Relaxed crystal structures

MgIn5 (P-3m1), relaxed in r2SCAN:
{"group": "P-3m1", "cell": {"a": 6.563, "c": 8.044}, "sites": [["In", "1a", 0, 0, 0], ["In", "3e", 0.5, 0, 0], ["In", "6i", 0.8315, 0.1685, 0.3375], ["Mg", "2d", "1/3", "2/3", 0.3257]]}

Sc5Mg (R-3m), relaxed in r2SCAN:
{"group": "R-3m", "cell": {"a": 6.542, "c": 23.996}, "sites": [["Sc", "3a", 0, 0, 0], ["Sc", "9e", 0.5, 0, 0], ["Sc", "18h", 0.5009, 0.4991, 0.2222], ["Mg", "6c", 0, 0, 0.2227]]}

La5Mg (P-62m), relaxed in r2SCAN:
{"group": "P-62m", "cell": {"a": 6.422, "c": 5.839}, "sites": [["La", "2c", "1/3", "2/3", 0], ["La", "3g", 0.3105, 0, 0.5], ["Mg", "1a", 0, 0, 0]]}

MgZr5 (R-3m), relaxed in r2SCAN:
{"group": "R-3m", "cell": {"a": 6.441, "c": 22.991}, "sites": [["Zr", "3a", 0, 0, 0], ["Zr", "9e", 0.5, 0, 0], ["Zr", "18h", 0.5025, 0.4975, 0.2227], ["Mg", "6c", 0, 0, 0.222]]}

MgZr5 (R3m), relaxed in r2SCAN:
{"group": "R3m", "cell": {"a": 6.424, "c": 23.154}, "sites": [["Mg", "3a", 0, 0, 0], ["Zr", "9b", 0.5018, 0.4982, -0.0001], ["Mg", "3a", 0, 0, 0.2214], ["Zr", "9b", 0.5017, 0.4983, 0.2222], ["Zr", "3a", 0, 0, 0.7804], ["Zr", "9b", 0.4994, 0.5006, 0.777]]}

Y5Mg (R32), relaxed in r2SCAN:
{"group": "R32", "cell": {"a": 6.226, "c": 17.182}, "sites": [["Y", "6c", 0, 0, 0.3354], ["Y", "9e", 0.3456, 0, 0.5], ["Mg", "3a", 0, 0, 0]]}
